Relaxed surfaces of In5TeBi2 (I4/mcm)

Miller indices refer to the conventional cell with roughly a = 8.6 Å, c = 12.6 Å. A slab's termination, or an adsorbate's site, needn't be the most stable one. Unless it was free, the lattice is the bulk crystal's, which may come from another functional.

A (110) slab (8 Bi, 20 In and 4 Te atoms), relaxed in r2SCAN+rVV10 with the first 12 atoms held:
32
Lattice="8.7486 0 0 -0.5941 8.7284 0 0 0 26.4049" pbc="T T F"
Bi 2.039 2.182 11.334
In 7.658 5.105 11.47
In 4.573 7.988 11.47
In 4.764 2.006 13.202
In 8.062 2.358 13.202
In 1.678 4.889 13.202
Bi 4.84 5.181 13.202
Bi 7.392 7.912 13.202
In 1.805 8.204 13.202
In 7.658 5.105 14.934
In 4.573 7.988 14.934
Bi 2.039 2.182 15.071
Bi 0.146 0.156 7.332
In 5.681 0.313 7.757
In -0.073 5.689 7.757
In 2.846 0.384 8.838
In 0.19 2.866 8.838
Bi 5.873 6.286 9.046
Te 6.296 2.087 10.129
Te 1.654 6.423 10.129
In 3.994 4.275 10.296
In 7.895 8.451 10.27
In 0.083 0.089 16.109
In 4.337 4.642 16.135
Te 6.53 2.277 16.276
Te 1.829 6.669 16.276
Bi 6.359 6.806 17.359
In 3.887 1.498 17.567
In 1.231 3.98 17.567
In 7.145 4.051 18.648
In 3.556 7.404 18.648
Bi 3.932 4.208 19.072

A (101) slab (16 Bi, 40 In and 8 Te atoms), relaxed in r2SCAN+rVV10 with the first 26 atoms held:
64
Lattice="8.7486 0 0 -0.5941 14.7941 0 0 0 28.5548" pbc="T T F"
In 2.399 2.102 11.837
In 6.476 9.499 11.837
Bi 7.986 1.929 12.072
Bi 3.314 9.326 12.072
In 5.167 3.372 13.033
In 0.496 10.769 13.033
In 0 4.822 13.175
In 4.077 12.219 13.175
In 3.581 6.272 13.317
In 7.658 13.669 13.317
Bi 5.434 0.318 14.277
Bi 0.763 7.715 14.277
In 2.272 0.146 14.513
In 6.35 7.543 14.513
Te 2.336 3.535 14.937
Te 6.413 10.932 14.937
In 8.253 1.672 15.36
In 3.581 9.069 15.36
Bi 6.71 4.437 15.596
Bi 2.039 11.834 15.596
In 3.985 6.049 16.557
In 8.062 13.447 16.557
In 4.671 2.247 16.699
In 0 9.644 16.699
In 0.686 5.842 16.84
In 4.764 13.239 16.84
Te 5.162 13.816 6.713
Te 1.788 8.226 7.296
Bi 5.96 9.018 7.67
Bi 4.102 3.976 7.802
In 6.355 5.982 8.218
In 4.053 0.878 8.261
In 1.201 13.835 8.437
In 0.468 5.974 8.478
In 4.538 11.594 8.53
In 7.136 14.41 8.652
Bi 0.087 2.365 9.141
In -0.257 9.466 9.107
In 3.786 7.845 9.44
In 2.003 11.051 9.814
In 5.97 3 9.934
Bi 2.656 5.106 10.316
Bi 6.273 12.53 10.795
In 5.02 0.192 11.114
Te 6.323 5.951 11.218
In 0.204 7.402 11.247
Te 1.66 13.585 11.393
Bi 6.614 7.463 17.725
In 5.315 10.217 17.706
In 1.275 2.859 17.825
Bi 2.041 14.786 17.861
Te 2.24 8.292 18.643
Te 7.069 1.111 18.755
In 7.189 4.215 18.836
In 2.318 11.411 18.765
Bi 4.034 4.254 19.19
Bi 7.923 11.494 19.217
In 1.22 5.577 20.017
In 4.368 14.337 20.044
In -0.18 14.346 20.229
In 4.719 7.396 20.304
In 8.307 8.467 20.286
Bi 2.785 1.627 20.512
In 4.948 11.396 20.483

A (100) slab (12 Bi, 30 In and 6 Te atoms), relaxed in r2SCAN+rVV10 with the first 20 atoms held:
48
Lattice="8.4463 0 0 0 12.7856 0 0 0 27.1294" pbc="T T F"
In 4.223 0 11.453
Te 4.223 3.196 11.453
In 4.223 6.393 11.453
Te 4.223 9.589 11.453
In 7.222 2.111 12.678
In 1.225 4.282 12.678
In 1.225 8.504 12.678
In 7.222 10.674 12.678
Bi 1.321 0 12.775
Bi 7.125 6.393 12.775
Bi 5.545 0 14.355
Bi 2.902 6.393 14.355
In 2.998 2.111 14.452
In 5.448 4.282 14.452
In 5.448 8.504 14.452
In 2.998 10.674 14.452
In 0 0 15.676
Te 0 3.196 15.676
In 0 6.393 15.676
Te 0 9.589 15.676
In 0.077 6.488 7.241
Te 1.11 9.381 7.343
In 3.077 4.131 8.623
Bi 5.519 6.215 8.613
In 3.483 8.378 8.554
Bi 3.245 12.731 8.578
In 5.526 10.593 8.735
In 5.494 2.216 8.785
In 1.308 1.93 10.008
In 7.475 8.509 9.976
In 1.286 10.845 10.035
Bi 1.406 6.353 10.123
Bi 7.234 12.759 10.057
In 7.474 4.252 10.294
In 3.251 4.252 16.835
Bi 5.629 6.353 17.006
In 5.532 1.93 17.122
In 5.509 10.845 17.094
Bi 3.01 12.759 17.072
In 3.251 8.509 17.154
In 1.27 2.216 18.344
In 1.303 10.593 18.394
In 7.3 4.131 18.507
Bi 1.295 6.215 18.516
In 7.706 8.378 18.575
Bi 7.468 12.731 18.552
Te 5.333 9.381 19.786
In 4.3 6.488 19.889

A (111) slab (16 Bi, 40 In and 8 Te atoms), relaxed in r2SCAN+rVV10 with the first 23 atoms held:
64
Lattice="11.9449 0 0 -5.9724 14.1117 0 0 0 24.9421" pbc="T T F"
In 2.986 12.966 10.613
In 8.959 5.708 11.045
In 0 3.264 11.288
In 5.972 3.264 11.288
Bi 1.118 10.32 11.288
Bi 4.855 10.32 11.288
In 2.986 0.821 11.531
In 2.986 7.674 11.964
In -4.718 12.233 12.182
In -1.254 12.233 12.182
Bi 8.959 2.791 12.301
Te 0 6.16 12.641
Te 5.972 6.16 12.641
Bi -2.986 9.529 12.981
In 7.227 0.088 13.1
In 10.691 0.088 13.1
In 2.986 4.646 13.318
In 2.986 11.5 13.751
Bi 1.118 2.001 13.994
Bi 4.855 2.001 13.994
In 0 9.056 13.994
In 5.972 9.056 13.994
In 8.959 6.613 14.237
Te 0.678 8.272 7.625
Te 5.294 8.272 7.625
Bi 2.986 12.446 7.614
In 1.396 2.625 7.779
In 4.576 2.625 7.779
In -2.986 13.707 7.768
In 8.959 6.848 8.095
In 2.986 9.674 8.545
In 0.088 11.584 8.538
In 5.885 11.584 8.538
Bi -1.108 4.331 8.584
Bi 7.08 4.331 8.584
In 8.959 1.773 9.258
Bi -2.986 11.082 9.541
In 1.162 6.193 9.638
In 4.811 6.193 9.638
Te 0.526 0.386 9.677
Te 5.447 0.386 9.677
In -1.197 8.56 10.151
In 7.17 8.56 10.151
Bi 2.986 3.733 10.422
In -1.22 3.802 14.87
In 7.193 3.802 14.87
Bi 2.986 8.301 14.92
In -2.986 12.193 15.045
Bi 8.959 1.262 15.627
In 0.8 6.051 15.689
In 5.172 6.051 15.689
Te 0.369 11.897 15.751
Te 5.604 11.897 15.751
In -2.986 9.427 16.134
In 2.986 4.093 16.308
Bi 2.986 1.041 16.364
In -0.165 0.674 16.839
In 6.138 0.674 16.839
In 8.959 5.344 17.01
Bi -0.891 7.767 17.449
Bi 6.864 7.767 17.449
In 1.461 9.671 17.394
In 4.511 9.671 17.394
In 2.986 12.708 17.479

A (114) slab (16 Bi, 40 In and 8 Te atoms), relaxed in r2SCAN+rVV10 with the first 28 atoms held:
64
Lattice="11.9449 0 0 5.9724 13.548 0 0 0 25.7327" pbc="T T F"
Bi 2.986 0.985 10.93
In 4.718 9.919 11.005
In 13.199 9.919 11.005
In 8.959 5.156 11.092
In 0 0 11.457
In 5.972 0 11.457
Te 5.972 6.774 11.457
Te 11.945 6.774 11.457
In 8.959 8.392 11.822
In 4.718 3.629 11.909
In 13.199 3.629 11.909
Bi 14.931 12.563 11.985
In 8.959 2.102 12.727
Bi 7.09 10.915 12.866
Bi 10.827 10.915 12.866
In 2.986 6.18 13.006
Bi 14.931 9.268 13.748
In 7.227 4.653 13.823
In 10.691 4.653 13.823
In 8.959 13.438 13.91
Te 5.972 1.508 14.275
Te 11.945 1.508 14.275
In 5.972 8.282 14.275
In 11.945 8.282 14.275
In 2.986 3.126 14.64
In 13.199 11.911 14.728
In 16.663 11.911 14.728
Bi 8.959 7.297 14.803
Bi 13.66 6.806 7.265
Bi 8.797 6.984 7.576
In 1.483 1.477 8.032
In 13.252 9.891 7.975
Te 6.638 12.17 7.998
In 4.48 1.749 8.276
Te 11.692 12.585 8.332
In 11.299 5.651 8.614
In 15.774 11.536 8.58
Bi 3.588 4.793 8.725
In 6.47 5.594 8.793
In 8.981 0.76 9.145
In 10.555 8.928 9.222
In 7.217 9.236 9.288
Bi 11.224 2.859 9.668
In 9.215 11.682 9.817
Bi 6.963 2.811 9.939
In 14.747 7.422 10.123
In 9.142 0.86 15.61
Bi 4.982 5.471 15.793
In 8.703 10.148 15.916
Bi 12.666 5.423 16.065
In 10.7 12.594 16.444
In 7.363 12.903 16.511
In 14.909 7.523 16.588
In 5.475 2.689 16.94
Bi 8.356 3.489 17.008
In 12.591 2.631 17.119
In 14.088 10.294 17.152
Te 6.225 9.245 17.4
In 7.465 6.533 17.457
In 10.462 6.805 17.701
Te 11.279 9.66 17.734
In 16.61 11.939 17.757
Bi 3.147 1.298 18.156
Bi 10.23 1.476 18.468
